Relaxed structures from a DFT study of the Hf vacancy on Hf/Si-terminated FeB-type HfSi(001)

They can include metastable forms and reference structures, such as a clean host or a free molecule. Learned potentials proposed many of the starting structures, and made any amorphous part.

A slab (31 Hf and 32 Si atoms), relaxed in r2SCAN with the first 24 atoms held:
63
Lattice="7.5422 -6.8676 0 7.5422 6.8676 0 0 0 24" pbc="T T F"
Hf 4.714 -1.205 6.5
Hf 8.485 -1.205 6.5
Hf 12.256 -1.205 6.5
Hf 8.485 5.662 6.5
Si 6.599 -3.138 6.57
Si 10.37 -3.139 6.57
Si 6.599 3.729 6.57
Si 10.37 3.729 6.57
Si 2.828 0.295 7.728
Si 6.599 0.295 7.728
Si 10.37 0.295 7.728
Si 14.142 0.295 7.728
Hf 8.485 -4.639 7.798
Hf 4.714 2.229 7.798
Hf 8.485 2.229 7.798
Hf 12.256 2.229 7.798
Hf 2.828 -2.229 9.113
Hf 6.599 -2.229 9.113
Hf 10.37 -2.229 9.113
Hf 6.599 4.639 9.113
Si 0.943 -0.295 9.183
Si 4.714 -0.295 9.183
Si 8.485 -0.295 9.183
Si 12.256 -0.295 9.183
Si 4.717 -3.748 10.314
Si 8.485 -3.749 10.31
Si 4.711 3.12 10.314
Si 8.485 3.125 10.325
Hf 6.602 -5.702 10.443
Hf 2.825 1.165 10.443
Hf 6.592 1.197 10.396
Hf 10.378 1.197 10.396
Hf 4.735 -1.211 11.746
Hf 8.485 -1.247 11.749
Hf 12.235 -1.211 11.747
Si 6.59 -3.154 11.756
Si 10.38 -3.154 11.757
Si 6.593 3.718 11.769
Si 10.377 3.718 11.77
Hf 8.485 5.645 11.814
Hf 8.485 -4.638 12.958
Si 6.626 0.252 12.97
Si 10.343 0.253 12.97
Hf 4.71 2.168 12.969
Hf 8.485 2.207 13.013
Hf 12.26 2.168 12.968
Si 2.795 0.195 13.145
Si 14.175 0.195 13.144
Hf 3.109 -2.367 14.303
Hf 6.558 -2.281 14.281
Hf 10.413 -2.281 14.281
Hf 6.318 4.502 14.303
Si 4.76 -0.202 14.529
Si 12.21 -0.201 14.529
Si 8.485 -0.373 14.631
Si 6.889 -4.943 15.085
Hf 0.942 -0.26 15.128
Si 2.537 1.926 15.086
Hf 6.731 1.524 15.444
Hf 10.239 1.524 15.444
Si 8.485 3.575 15.595
Si 4.889 -3.877 15.685
Si 4.539 2.991 15.686

A slab (31 Hf and 32 Si atoms), relaxed in r2SCAN with the first 24 atoms held:
63
Lattice="7.5422 -6.8676 0 7.5422 6.8676 0 0 0 24" pbc="T T F"
Hf 4.714 -1.205 6.5
Hf 8.485 -1.205 6.5
Hf 12.256 -1.205 6.5
Hf 8.485 5.662 6.5
Si 6.599 -3.138 6.57
Si 10.37 -3.139 6.57
Si 6.599 3.729 6.57
Si 10.37 3.729 6.57
Si 2.828 0.295 7.728
Si 6.599 0.295 7.728
Si 10.37 0.295 7.728
Si 14.142 0.295 7.728
Hf 8.485 -4.639 7.798
Hf 4.714 2.229 7.798
Hf 8.485 2.229 7.798
Hf 12.256 2.229 7.798
Hf 2.828 -2.229 9.113
Hf 6.599 -2.229 9.113
Hf 10.37 -2.229 9.113
Hf 6.599 4.639 9.113
Si 0.943 -0.295 9.183
Si 4.714 -0.295 9.183
Si 8.485 -0.295 9.183
Si 12.256 -0.295 9.183
Si 8.483 -3.756 10.327
Si 4.718 -3.743 10.321
Si 4.713 3.129 10.317
Si 8.491 3.134 10.331
Hf 6.593 -5.692 10.419
Hf 2.837 1.176 10.423
Hf 6.597 1.204 10.38
Hf 10.374 1.202 10.387
Hf 4.726 -1.217 11.74
Si 6.593 -3.159 11.781
Si 10.372 -3.166 11.777
Hf 8.498 -1.246 11.751
Hf 12.253 -1.224 11.762
Si 6.599 3.718 11.775
Si 10.388 3.724 11.78
Hf 8.495 5.641 11.776
Si 6.632 0.26 12.943
Hf 8.459 -4.672 12.988
Si 10.36 0.258 12.959
Hf 4.724 2.176 12.95
Hf 8.492 2.215 12.991
Hf 12.251 2.166 12.975
Si 2.79 0.229 13.101
Si 14.18 0.213 13.087
Hf 2.87 -2.28 14.311
Hf 10.395 -2.292 14.296
Hf 6.575 -2.245 14.296
Hf 6.475 4.512 14.329
Si 4.751 -0.212 14.463
Si 8.519 -0.326 14.582
Si 12.267 -0.281 14.56
Si 2.668 1.755 15.161
Hf 6.547 -5.394 15.479
Hf 6.702 1.397 15.456
Hf 10.344 1.445 15.457
Si 4.698 -3.638 15.589
Si 8.454 -3.634 15.632
Si 4.62 2.997 15.627
Si 8.477 3.324 15.619

A slab (31 Hf and 32 Si atoms), relaxed in r2SCAN with the first 24 atoms held:
63
Lattice="7.5422 -6.8676 0 7.5422 6.8676 0 0 0 24" pbc="T T F"
Hf 4.714 -1.205 6.5
Hf 8.485 -1.205 6.5
Hf 12.256 -1.205 6.5
Hf 8.485 5.662 6.5
Si 6.599 -3.138 6.57
Si 10.37 -3.139 6.57
Si 6.599 3.729 6.57
Si 10.37 3.729 6.57
Si 2.828 0.295 7.728
Si 6.599 0.295 7.728
Si 10.37 0.295 7.728
Si 14.142 0.295 7.728
Hf 8.485 -4.639 7.798
Hf 4.714 2.229 7.798
Hf 8.485 2.229 7.798
Hf 12.256 2.229 7.798
Hf 2.828 -2.229 9.113
Hf 6.599 -2.229 9.113
Hf 10.37 -2.229 9.113
Hf 6.599 4.639 9.113
Si 0.943 -0.295 9.183
Si 4.714 -0.295 9.183
Si 8.485 -0.295 9.183
Si 12.256 -0.295 9.183
Si 4.715 -3.744 10.325
Si 8.49 -3.738 10.321
Si 4.709 3.129 10.321
Si 8.484 3.124 10.325
Hf 6.607 -5.673 10.4
Hf 2.828 1.188 10.403
Hf 6.591 1.194 10.4
Hf 10.37 1.193 10.396
Si 6.596 -3.151 11.788
Si 10.371 -3.157 11.793
Hf 4.707 -1.231 11.752
Hf 8.49 -1.23 11.759
Hf 12.252 -1.23 11.759
Si 6.603 3.717 11.788
Si 10.371 3.713 11.783
Hf 8.492 5.636 11.752
Hf 8.468 -4.674 12.979
Si 6.602 0.255 12.97
Si 10.371 0.259 12.969
Si 14.139 0.255 12.97
Hf 4.731 2.193 12.979
Hf 8.489 2.184 12.99
Hf 12.252 2.184 12.99
Si 2.828 0.28 13.06
Hf 2.828 -2.299 14.316
Hf 6.605 -2.275 14.344
Hf 10.371 -2.291 14.322
Hf 6.595 4.593 14.345
Si 0.935 -0.232 14.478
Si 4.722 -0.232 14.478
Si 8.49 -0.312 14.561
Si 12.251 -0.312 14.561
Hf 6.599 -5.46 15.49
Hf 6.6 1.408 15.491
Hf 10.37 1.405 15.483
Si 8.577 -3.817 15.555
Si 4.716 -3.679 15.6
Si 4.623 3.051 15.555
Si 8.483 3.188 15.6

A slab (31 Hf and 32 Si atoms), relaxed in r2SCAN with the first 24 atoms held:
63
Lattice="7.5422 -6.8676 0 7.5422 6.8676 0 0 0 24" pbc="T T F"
Hf 4.714 -1.205 6.5
Hf 8.485 -1.205 6.5
Hf 12.256 -1.205 6.5
Hf 8.485 5.662 6.5
Si 6.599 -3.138 6.57
Si 10.37 -3.139 6.57
Si 6.599 3.729 6.57
Si 10.37 3.729 6.57
Si 2.828 0.295 7.728
Si 6.599 0.295 7.728
Si 10.37 0.295 7.728
Si 14.142 0.295 7.728
Hf 8.485 -4.639 7.798
Hf 4.714 2.229 7.798
Hf 8.485 2.229 7.798
Hf 12.256 2.229 7.798
Hf 2.828 -2.229 9.113
Hf 6.599 -2.229 9.113
Hf 10.37 -2.229 9.113
Hf 6.599 4.639 9.113
Si 0.943 -0.295 9.183
Si 4.714 -0.295 9.183
Si 8.485 -0.295 9.183
Si 12.256 -0.295 9.183
Si 4.716 -3.739 10.33
Si 8.495 -3.733 10.323
Si 4.703 3.135 10.323
Si 8.483 3.128 10.33
Hf 6.606 -5.67 10.411
Hf 2.828 1.208 10.38
Hf 6.593 1.198 10.411
Hf 10.37 1.192 10.409
Hf 8.475 -1.228 11.743
Hf 12.265 -1.228 11.743
Si 6.594 -3.16 11.785
Si 10.37 -3.138 11.823
Hf 4.719 -1.218 11.767
Si 6.604 3.708 11.785
Si 10.37 3.724 11.777
Hf 8.48 5.649 11.767
Hf 8.483 -4.691 12.977
Si 10.37 0.194 13.025
Si 2.828 0.281 12.973
Si 6.613 0.264 12.998
Si 14.128 0.264 12.998
Hf 4.716 2.177 12.977
Hf 8.512 2.189 12.987
Hf 12.229 2.189 12.987
Hf 2.828 -2.269 14.316
Hf 6.549 -2.284 14.307
Hf 6.649 4.584 14.307
Si 8.518 -0.404 14.548
Si 12.223 -0.404 14.548
Si 0.943 -0.271 14.555
Si 4.714 -0.272 14.556
Hf 6.573 -5.463 15.484
Si 8.505 -3.622 15.495
Hf 6.625 1.405 15.484
Hf 10.37 1.376 15.501
Hf 2.828 1.464 15.481
Si 4.693 3.247 15.495
Si 4.692 -3.698 15.603
Si 8.506 3.17 15.604

A slab (31 Hf and 32 Si atoms), relaxed in r2SCAN with the first 24 atoms held:
63
Lattice="7.5422 -6.8676 0 7.5422 6.8676 0 0 0 24" pbc="T T F"
Hf 4.714 -1.205 6.5
Hf 8.485 -1.205 6.5
Hf 12.256 -1.205 6.5
Hf 8.485 5.662 6.5
Si 6.599 -3.138 6.57
Si 10.37 -3.139 6.57
Si 6.599 3.729 6.57
Si 10.37 3.729 6.57
Si 2.828 0.295 7.728
Si 6.599 0.295 7.728
Si 10.37 0.295 7.728
Si 14.142 0.295 7.728
Hf 8.485 -4.639 7.798
Hf 4.714 2.229 7.798
Hf 8.485 2.229 7.798
Hf 12.256 2.229 7.798
Hf 2.828 -2.229 9.113
Hf 6.599 -2.229 9.113
Hf 10.37 -2.229 9.113
Hf 6.599 4.639 9.113
Si 0.943 -0.295 9.183
Si 4.714 -0.295 9.183
Si 8.485 -0.295 9.183
Si 12.256 -0.295 9.183
Si 8.485 -3.752 10.315
Si 4.729 -3.739 10.317
Si 4.72 3.118 10.324
Si 8.462 3.13 10.309
Hf 6.595 -5.7 10.432
Hf 2.834 1.192 10.39
Hf 6.604 1.173 10.428
Hf 10.365 1.229 10.384
Si 10.362 3.737 11.714
Si 6.619 -3.18 11.793
Si 10.378 -3.164 11.766
Hf 4.76 -1.24 11.764
Hf 8.497 -1.233 11.758
Hf 12.224 -1.205 11.756
Si 6.581 3.726 11.793
Hf 8.453 5.647 11.763
Hf 8.508 -4.725 12.922
Si 2.848 0.21 12.968
Si 10.334 0.282 12.951
Hf 4.729 2.147 12.964
Hf 8.487 2.237 12.987
Hf 12.232 2.208 12.975
Si 6.591 0.197 13.131
Si 14.159 0.208 13.143
Si 10.412 4.206 14.155
Hf 6.863 -2.381 14.331
Hf 10.299 -2.408 14.333
Hf 6.282 4.581 14.328
Si 12.048 -0.272 14.535
Si 8.532 -0.264 14.595
Hf 1.151 -0.452 14.97
Si 2.951 1.518 15.022
Hf 10.305 1.663 15.41
Hf 6.281 -5.488 15.544
Si 4.704 -3.388 15.548
Hf 6.822 1.619 15.467
Si 8.468 3.677 15.537
Si 8.502 -4.173 15.594
Si 4.621 2.982 15.693

A slab (31 Hf and 32 Si atoms), relaxed in r2SCAN with the first 24 atoms held:
63
Lattice="7.5422 -6.8676 0 7.5422 6.8676 0 0 0 24" pbc="T T F"
Hf 4.714 -1.205 6.5
Hf 8.485 -1.205 6.5
Hf 12.256 -1.205 6.5
Hf 8.485 5.662 6.5
Si 6.599 -3.138 6.57
Si 10.37 -3.139 6.57
Si 6.599 3.729 6.57
Si 10.37 3.729 6.57
Si 2.828 0.295 7.728
Si 6.599 0.295 7.728
Si 10.37 0.295 7.728
Si 14.142 0.295 7.728
Hf 8.485 -4.639 7.798
Hf 4.714 2.229 7.798
Hf 8.485 2.229 7.798
Hf 12.256 2.229 7.798
Hf 2.828 -2.229 9.113
Hf 6.599 -2.229 9.113
Hf 10.37 -2.229 9.113
Hf 6.599 4.639 9.113
Si 0.943 -0.295 9.183
Si 4.714 -0.295 9.183
Si 8.485 -0.295 9.183
Si 12.256 -0.295 9.183
Si 4.708 -3.729 10.324
Si 8.479 -3.738 10.333
Si 4.723 3.117 10.321
Si 8.482 3.117 10.321
Hf 6.594 -5.668 10.405
Hf 2.824 1.22 10.402
Hf 6.595 1.159 10.445
Hf 10.383 1.203 10.379
Hf 8.462 -1.237 11.746
Hf 12.332 -1.236 11.714
Si 6.572 -3.14 11.798
Si 10.389 -3.117 11.795
Hf 4.674 -1.204 11.765
Si 6.614 3.678 11.811
Si 10.358 3.705 11.789
Hf 8.481 5.636 11.759
Si 10.399 0.197 12.928
Hf 8.489 2.113 12.943
Hf 8.476 -4.613 13.025
Si 2.783 0.288 12.977
Si 14.158 0.269 12.996
Hf 4.7 2.187 13.008
Hf 12.251 2.165 12.967
Si 6.642 0.166 13.132
Hf 2.738 -2.306 14.325
Si 10.346 -2.84 14.375
Hf 6.277 -2.33 14.379
Si 12.236 -0.371 14.425
Hf 6.724 4.561 14.359
Si 4.565 -0.272 14.54
Si 0.921 -0.246 14.588
Hf 8.79 -0.605 14.868
Hf 6.525 -5.409 15.466
Hf 6.451 1.357 15.529
Hf 2.746 1.526 15.484
Si 8.643 2.731 15.52
Si 4.416 -3.928 15.579
Si 8.361 -3.406 15.636
Si 4.719 3.299 15.64

A slab (31 Hf and 32 Si atoms), relaxed in r2SCAN with the first 24 atoms held:
63
Lattice="7.5422 -6.8676 0 7.5422 6.8676 0 0 0 24" pbc="T T F"
Hf 4.714 -1.205 6.5
Hf 8.485 -1.205 6.5
Hf 12.256 -1.205 6.5
Hf 8.485 5.662 6.5
Si 6.599 -3.138 6.57
Si 10.37 -3.139 6.57
Si 6.599 3.729 6.57
Si 10.37 3.729 6.57
Si 2.828 0.295 7.728
Si 6.599 0.295 7.728
Si 10.37 0.295 7.728
Si 14.142 0.295 7.728
Hf 8.485 -4.639 7.798
Hf 4.714 2.229 7.798
Hf 8.485 2.229 7.798
Hf 12.256 2.229 7.798
Hf 2.828 -2.229 9.113
Hf 6.599 -2.229 9.113
Hf 10.37 -2.229 9.113
Hf 6.599 4.639 9.113
Si 0.943 -0.295 9.183
Si 4.714 -0.295 9.183
Si 8.485 -0.295 9.183
Si 12.256 -0.295 9.183
Si 8.48 -3.759 10.326
Si 4.706 -3.739 10.316
Si 4.715 3.123 10.326
Si 8.494 3.139 10.322
Hf 6.587 -5.7 10.45
Hf 2.838 1.172 10.425
Hf 6.608 1.196 10.407
Hf 10.366 1.21 10.376
Hf 4.75 -1.225 11.736
Si 6.593 -3.178 11.8
Si 10.371 -3.17 11.779
Hf 8.492 -1.254 11.751
Hf 12.227 -1.213 11.765
Si 6.586 3.732 11.784
Si 10.367 3.755 11.816
Hf 8.463 5.652 11.765
Hf 8.494 -4.706 12.957
Si 2.838 0.17 13.044
Si 6.633 0.248 12.98
Si 10.321 0.266 12.964
Hf 4.731 2.177 12.975
Hf 8.481 2.217 12.976
Hf 12.212 2.16 12.962
Si 14.172 0.21 13.169
Hf 10.295 -2.376 14.331
Hf 6.702 -2.291 14.328
Hf 6.348 4.566 14.337
Si 4.778 -0.353 14.477
Si 12.076 -0.278 14.542
Si 8.494 -0.272 14.574
Hf 1.096 -0.312 15.06
Si 2.904 1.647 15.115
Si 4.532 -3.443 15.411
Hf 6.684 1.518 15.438
Hf 10.267 1.598 15.44
Si 8.509 3.584 15.463
Hf 6.241 -5.418 15.57
Si 8.413 -4.047 15.618
Si 4.611 3.094 15.725

A slab (31 Hf and 32 Si atoms), relaxed in r2SCAN with the first 24 atoms held:
63
Lattice="7.5422 -6.8676 0 7.5422 6.8676 0 0 0 24" pbc="T T F"
Hf 4.714 -1.205 6.5
Hf 8.485 -1.205 6.5
Hf 12.256 -1.205 6.5
Hf 8.485 5.662 6.5
Si 6.599 -3.138 6.57
Si 10.37 -3.139 6.57
Si 6.599 3.729 6.57
Si 10.37 3.729 6.57
Si 2.828 0.295 7.728
Si 6.599 0.295 7.728
Si 10.37 0.295 7.728
Si 14.142 0.295 7.728
Hf 8.485 -4.639 7.798
Hf 4.714 2.229 7.798
Hf 8.485 2.229 7.798
Hf 12.256 2.229 7.798
Hf 2.828 -2.229 9.113
Hf 6.599 -2.229 9.113
Hf 10.37 -2.229 9.113
Hf 6.599 4.639 9.113
Si 0.943 -0.295 9.183
Si 4.714 -0.295 9.183
Si 8.485 -0.295 9.183
Si 12.256 -0.295 9.183
Si 4.708 -3.746 10.312
Si 8.502 -3.73 10.307
Si 8.488 3.12 10.324
Hf 6.608 -5.668 10.387
Hf 2.829 1.204 10.404
Hf 6.595 1.189 10.405
Hf 10.37 1.194 10.402
Si 4.7 3.139 10.354
Si 6.57 -3.153 11.733
Hf 4.708 -1.231 11.739
Hf 8.487 -1.255 11.761
Hf 12.267 -1.233 11.762
Si 6.636 3.707 11.783
Si 10.365 3.717 11.778
Hf 8.509 5.646 11.754
Si 10.342 -3.146 11.973
Hf 8.389 -4.743 12.854
Si 6.63 0.216 12.98
Si 10.376 0.25 12.988
Si 14.133 0.23 12.96
Si 2.85 0.288 13.037
Hf 4.782 2.166 12.99
Hf 8.5 2.171 13.014
Hf 12.24 2.184 12.974
Si 11.477 -2.292 14.112
Hf 2.818 -2.268 14.314
Hf 6.516 -2.283 14.261
Hf 6.686 4.612 14.35
Si 0.995 -0.154 14.508
Si 4.719 -0.23 14.491
Si 8.615 -0.522 14.643
Si 12.363 -0.154 14.639
Hf 9.387 -3.294 15.14
Hf 6.684 -5.27 15.376
Hf 6.682 1.362 15.473
Hf 10.371 1.423 15.498
Si 4.705 -3.635 15.636
Si 8.503 3.19 15.644
Si 4.543 2.956 15.661

A slab (31 Hf and 32 Si atoms), relaxed in r2SCAN with the first 24 atoms held:
63
Lattice="7.5422 -6.8676 0 7.5422 6.8676 0 0 0 24" pbc="T T F"
Hf 4.714 -1.205 6.5
Hf 8.485 -1.205 6.5
Hf 12.256 -1.205 6.5
Hf 8.485 5.662 6.5
Si 6.599 -3.138 6.57
Si 10.37 -3.139 6.57
Si 6.599 3.729 6.57
Si 10.37 3.729 6.57
Si 2.828 0.295 7.728
Si 6.599 0.295 7.728
Si 10.37 0.295 7.728
Si 14.142 0.295 7.728
Hf 8.485 -4.639 7.798
Hf 4.714 2.229 7.798
Hf 8.485 2.229 7.798
Hf 12.256 2.229 7.798
Hf 2.828 -2.229 9.113
Hf 6.599 -2.229 9.113
Hf 10.37 -2.229 9.113
Hf 6.599 4.639 9.113
Si 0.943 -0.295 9.183
Si 4.714 -0.295 9.183
Si 8.485 -0.295 9.183
Si 12.256 -0.295 9.183
Si 4.709 -3.73 10.327
Si 8.462 -3.744 10.312
Si 4.74 3.115 10.292
Si 8.491 3.134 10.327
Hf 6.581 -5.66 10.388
Hf 2.826 1.213 10.364
Hf 6.62 1.204 10.4
Hf 10.371 1.202 10.421
Si 10.376 -3.213 11.666
Si 6.596 -3.135 11.767
Hf 12.22 -1.256 11.791
Hf 4.732 -1.204 11.768
Hf 8.526 -1.25 11.839
Si 6.609 3.728 11.775
Si 10.373 3.751 11.78
Hf 8.474 5.667 11.754
Si 2.835 0.277 12.939
Hf 4.708 2.183 12.924
Hf 8.449 -4.682 12.972
Si 6.609 0.297 12.986
Si 10.396 0.287 13.046
Si 14.108 0.275 12.962
Hf 8.51 2.224 13.006
Hf 12.254 2.252 13.007
Si 10.123 -2.902 14.021
Hf 2.817 -2.208 14.322
Hf 6.588 -2.237 14.272
Hf 6.709 4.681 14.277
Si 12.244 -0.337 14.568
Si 0.96 -0.18 14.58
Si 4.703 -0.248 14.585
Si 8.47 -0.233 14.575
Hf 2.85 1.575 15.325
Hf 6.523 -5.436 15.401
Hf 6.482 1.603 15.415
Si 4.557 3.563 15.396
Hf 10.41 1.51 15.505
Si 8.484 3.259 15.644
Si 4.761 -3.573 15.665

A slab (31 Hf and 32 Si atoms), relaxed in r2SCAN with the first 24 atoms held:
63
Lattice="7.5422 -6.8676 0 7.5422 6.8676 0 0 0 24" pbc="T T F"
Hf 4.714 -1.205 6.5
Hf 8.485 -1.205 6.5
Hf 12.256 -1.205 6.5
Hf 8.485 5.662 6.5
Si 6.599 -3.138 6.57
Si 10.37 -3.139 6.57
Si 6.599 3.729 6.57
Si 10.37 3.729 6.57
Si 2.828 0.295 7.728
Si 6.599 0.295 7.728
Si 10.37 0.295 7.728
Si 14.142 0.295 7.728
Hf 8.485 -4.639 7.798
Hf 4.714 2.229 7.798
Hf 8.485 2.229 7.798
Hf 12.256 2.229 7.798
Hf 2.828 -2.229 9.113
Hf 6.599 -2.229 9.113
Hf 10.37 -2.229 9.113
Hf 6.599 4.639 9.113
Si 0.943 -0.295 9.183
Si 4.714 -0.295 9.183
Si 8.485 -0.295 9.183
Si 12.256 -0.295 9.183
Si 4.727 -3.746 10.323
Si 8.482 -3.748 10.319
Si 4.713 3.135 10.323
Si 8.47 3.128 10.321
Hf 6.598 -5.706 10.446
Hf 2.836 1.203 10.376
Hf 6.6 1.19 10.412
Hf 10.365 1.221 10.392
Hf 4.736 -1.252 11.729
Si 6.613 -3.166 11.806
Si 10.363 -3.159 11.783
Hf 8.494 -1.218 11.752
Hf 12.227 -1.204 11.763
Si 6.582 3.734 11.804
Si 10.369 3.717 11.76
Hf 8.485 5.637 11.766
Hf 8.46 -4.741 12.92
Si 2.844 0.255 12.942
Hf 4.723 2.147 12.935
Si 6.58 0.204 13.043
Si 10.345 0.299 12.965
Hf 8.466 2.229 13.001
Hf 12.26 2.204 13
Si 14.187 0.156 13.155
Hf 10.275 -2.27 14.305
Si 10.394 4.09 14.276
Hf 6.793 -2.358 14.377
Hf 6.256 4.513 14.39
Si 12.12 -0.257 14.557
Si 8.457 -0.233 14.567
Hf 1.314 -0.545 14.935
Si 4.032 0.385 15.216
Hf 6.462 -5.47 15.533
Si 8.685 -4.132 15.509
Hf 6.516 1.443 15.476
Hf 10.299 1.568 15.455
Si 4.331 2.869 15.539
Si 4.723 -3.52 15.622
Si 8.384 3.491 15.585

A slab (31 Hf and 32 Si atoms), relaxed in r2SCAN with the first 24 atoms held:
63
Lattice="7.5422 -6.8676 0 7.5422 6.8676 0 0 0 24" pbc="T T F"
Hf 4.714 -1.205 6.5
Hf 8.485 -1.205 6.5
Hf 12.256 -1.205 6.5
Hf 8.485 5.662 6.5
Si 6.599 -3.138 6.57
Si 10.37 -3.139 6.57
Si 6.599 3.729 6.57
Si 10.37 3.729 6.57
Si 2.828 0.295 7.728
Si 6.599 0.295 7.728
Si 10.37 0.295 7.728
Si 14.142 0.295 7.728
Hf 8.485 -4.639 7.798
Hf 4.714 2.229 7.798
Hf 8.485 2.229 7.798
Hf 12.256 2.229 7.798
Hf 2.828 -2.229 9.113
Hf 6.599 -2.229 9.113
Hf 10.37 -2.229 9.113
Hf 6.599 4.639 9.113
Si 0.943 -0.295 9.183
Si 4.714 -0.295 9.183
Si 8.485 -0.295 9.183
Si 12.256 -0.295 9.183
Si 4.703 -3.733 10.326
Si 8.484 -3.725 10.337
Si 4.723 3.13 10.283
Si 8.483 3.113 10.333
Hf 6.594 -5.658 10.389
Hf 2.826 1.222 10.379
Hf 6.595 1.175 10.423
Hf 10.374 1.187 10.415
Hf 12.273 -1.233 11.719
Hf 8.476 5.652 11.749
Si 10.395 -3.155 11.755
Si 6.588 -3.143 11.774
Hf 4.708 -1.212 11.77
Si 6.61 3.699 11.769
Si 10.356 3.72 11.788
Hf 8.52 -1.261 11.88
Hf 4.711 2.144 12.881
Hf 8.444 -4.692 12.988
Si 2.805 0.269 12.954
Si 14.114 0.272 12.969
Hf 8.493 2.159 13.023
Hf 12.255 2.231 12.969
Si 6.619 0.239 13.133
Si 10.402 0.248 13.052
Si 9.688 -2.626 14.292
Hf 2.78 -2.259 14.324
Hf 6.565 -2.295 14.313
Hf 6.684 4.647 14.257
Si 12.189 -0.424 14.528
Si 0.939 -0.234 14.555
Si 4.68 -0.247 14.573
Si 4.337 3.75 15.185
Hf 10.445 1.454 15.449
Hf 2.791 1.573 15.393
Hf 6.157 1.816 15.433
Hf 6.476 -5.511 15.461
Si 4.692 -3.626 15.59
Si 8.426 3.114 15.619
Si 8.284 -3.671 15.827

A slab (48 Hf and 48 Si atoms), relaxed in r2SCAN with the first 36 atoms held:
96
Lattice="11.3133 -6.8676 0 11.3133 6.8676 0 0 0 24" pbc="T T F"
Hf 4.714 -1.205 6.5
Hf 8.485 -1.205 6.5
Hf 12.256 -1.205 6.5
Hf 16.027 -1.205 6.5
Hf 19.798 -1.205 6.5
Hf 12.256 5.662 6.5
Si 6.599 -3.139 6.57
Si 10.37 -3.139 6.57
Si 14.142 -3.139 6.57
Si 6.599 3.729 6.57
Si 10.37 3.729 6.57
Si 14.142 3.729 6.57
Si 2.828 0.295 7.728
Si 6.599 0.295 7.728
Si 10.37 0.295 7.728
Si 14.142 0.295 7.728
Si 17.913 0.295 7.728
Si 21.684 0.295 7.728
Hf 8.485 -4.639 7.798
Hf 12.256 -4.639 7.798
Hf 4.714 2.229 7.798
Hf 8.485 2.229 7.798
Hf 12.256 2.229 7.798
Hf 16.027 2.229 7.798
Hf 6.599 -2.229 9.113
Hf 10.37 -2.229 9.113
Hf 14.142 -2.229 9.113
Hf 17.913 -2.229 9.113
Hf 10.371 4.639 9.113
Hf 14.142 4.639 9.113
Si 0.943 -0.295 9.183
Si 4.714 -0.295 9.183
Si 8.485 -0.295 9.183
Si 12.256 -0.295 9.183
Si 16.027 -0.295 9.183
Si 19.798 -0.295 9.183
Si 8.485 -3.74 10.321
Si 12.256 -3.74 10.321
Si 16.027 -3.74 10.321
Si 8.485 3.128 10.321
Si 12.256 3.128 10.321
Si 16.027 3.128 10.321
Hf 10.371 -5.665 10.389
Hf 2.828 1.203 10.389
Hf 6.599 1.203 10.389
Hf 10.37 1.203 10.389
Hf 14.142 1.203 10.389
Hf 17.913 1.203 10.389
Si 6.599 -3.155 11.782
Si 10.37 -3.155 11.782
Si 14.142 -3.155 11.782
Hf 4.714 -1.228 11.761
Hf 8.485 -1.228 11.761
Hf 12.256 -1.228 11.761
Hf 16.027 -1.228 11.761
Hf 19.798 -1.228 11.761
Si 6.599 3.713 11.782
Si 10.37 3.713 11.782
Si 14.142 3.713 11.782
Hf 12.256 5.64 11.761
Hf 8.485 -4.681 12.982
Hf 12.256 -4.681 12.982
Si 2.828 0.268 12.962
Si 6.599 0.268 12.962
Si 10.37 0.268 12.962
Si 14.142 0.268 12.962
Si 17.913 0.268 12.962
Si 21.684 0.268 12.962
Hf 4.714 2.186 12.982
Hf 8.485 2.186 12.982
Hf 12.256 2.186 12.982
Hf 16.027 2.186 12.982
Hf 6.599 -2.279 14.313
Hf 10.37 -2.279 14.313
Hf 14.142 -2.279 14.313
Hf 17.913 -2.279 14.313
Hf 10.37 4.589 14.313
Hf 14.142 4.589 14.313
Si 0.943 -0.298 14.564
Si 4.714 -0.298 14.564
Si 8.485 -0.298 14.564
Si 12.256 -0.298 14.564
Si 16.027 -0.298 14.564
Si 19.798 -0.298 14.564
Hf 10.37 -5.459 15.477
Hf 2.828 1.408 15.477
Hf 6.599 1.408 15.477
Hf 10.37 1.408 15.477
Hf 14.142 1.408 15.477
Hf 17.913 1.408 15.477
Si 8.485 -3.67 15.6
Si 12.256 -3.67 15.6
Si 16.027 -3.67 15.6
Si 8.485 3.198 15.6
Si 12.256 3.198 15.6
Si 16.027 3.198 15.6
